Relaxed surfaces of NaF (Fm-3m)

Miller indices refer to the conventional cell with roughly a = 4.6 Å. A slab's termination, or an adsorbate's site, needn't be the most stable one. Unless it was free, the lattice is the bulk crystal's, which may come from another functional.

A (100) slab (7 F and 7 Na atoms), relaxed in r2SCAN:
14
Lattice="3.237 0 0 0 3.237 0 0 0 28.5536" pbc="T T F"
Na 0 0 7.38
F 1.619 1.619 7.362
F 0 0 9.668
Na 1.619 1.619 9.665
Na 0 0 11.971
F 1.619 1.619 11.97
F 0 0 14.277
Na 1.619 1.619 14.277
Na 0 0 16.583
F 1.619 1.619 16.584
F 0 0 18.886
Na 1.619 1.619 18.889
Na 0 0 21.174
F 1.619 1.619 21.192

A (310) slab (15 F and 15 Na atoms), relaxed in r2SCAN:
30
Lattice="4.5779 0 0 0 7.2383 0 0 0 24.9536" pbc="T T F"
Na 0 0.191 7.388
F 2.289 0.171 7.359
F 0 2.244 8.146
Na 2.289 2.233 8.157
Na 0 4.312 8.922
F 2.289 4.321 8.901
F 0 6.507 9.464
Na 2.289 6.507 9.456
Na 0 1.442 10.304
F 2.289 1.437 10.305
F 0 3.609 11.065
Na 2.289 3.611 11.059
Na 0 5.804 11.714
F 2.289 5.805 11.711
F 0 0.724 12.477
Na 2.289 0.724 12.477
Na 0 2.882 13.24
F 2.289 2.881 13.243
F 0 5.076 13.888
Na 2.289 5.075 13.894
Na 0 0.006 14.649
F 2.289 0.01 14.649
F 0 2.179 15.49
Na 2.289 2.179 15.498
Na 0 4.374 16.032
F 2.289 4.365 16.053
F 0 6.441 16.807
Na 2.289 6.453 16.797
Na 0 1.256 17.565
F 2.289 1.276 17.594

A (310) slab (30 F and 30 Na atoms), relaxed in r2SCAN:
60
Lattice="4.5779 0 0 0 14.4765 0 0 0 25.6774" pbc="T T F"
Na 0 0.219 7.401
F 2.289 0.199 7.372
F 0 9.546 8.078
Na 2.289 9.569 8.107
F 0 2.276 8.153
Na 2.289 2.262 8.163
Na 0 4.366 8.898
F 2.289 4.367 8.881
Na 0 11.584 8.907
F 2.289 11.605 8.894
F 0 13.769 9.479
Na 2.289 13.772 9.471
F 0 6.471 9.599
Na 2.289 6.459 9.619
Na 0 8.657 10.178
F 2.289 8.658 10.186
Na 0 1.459 10.309
F 2.289 1.454 10.309
F 0 10.846 11.033
Na 2.289 10.853 11.029
F 0 3.611 11.065
Na 2.289 3.611 11.062
Na 0 13.034 11.736
F 2.289 13.036 11.733
Na 0 5.792 11.759
F 2.289 5.789 11.765
F 0 7.978 12.429
Na 2.289 7.976 12.432
F 0 0.722 12.479
Na 2.289 0.723 12.479
Na 0 2.882 13.245
F 2.289 2.88 13.249
Na 0 10.134 13.199
F 2.289 10.135 13.198
F 0 5.069 13.912
Na 2.289 5.065 13.919
F 0 12.298 13.944
Na 2.289 12.3 13.941
Na 0 0.004 14.648
F 2.289 0.012 14.645
Na 0 7.247 14.615
F 2.289 7.246 14.613
F 0 9.403 15.368
Na 2.289 9.398 15.369
F 0 2.2 15.491
Na 2.289 2.2 15.499
Na 0 4.399 16.059
F 2.289 4.386 16.079
Na 0 11.562 16.206
F 2.289 11.565 16.199
F 0 6.491 16.797
Na 2.289 6.492 16.78
F 0 13.729 16.784
Na 2.289 13.75 16.77
Na 0 8.595 17.514
F 2.289 8.582 17.524
Na 0 1.288 17.57
F 2.289 1.311 17.6
Na 2.289 10.638 18.276
F 0 10.658 18.306
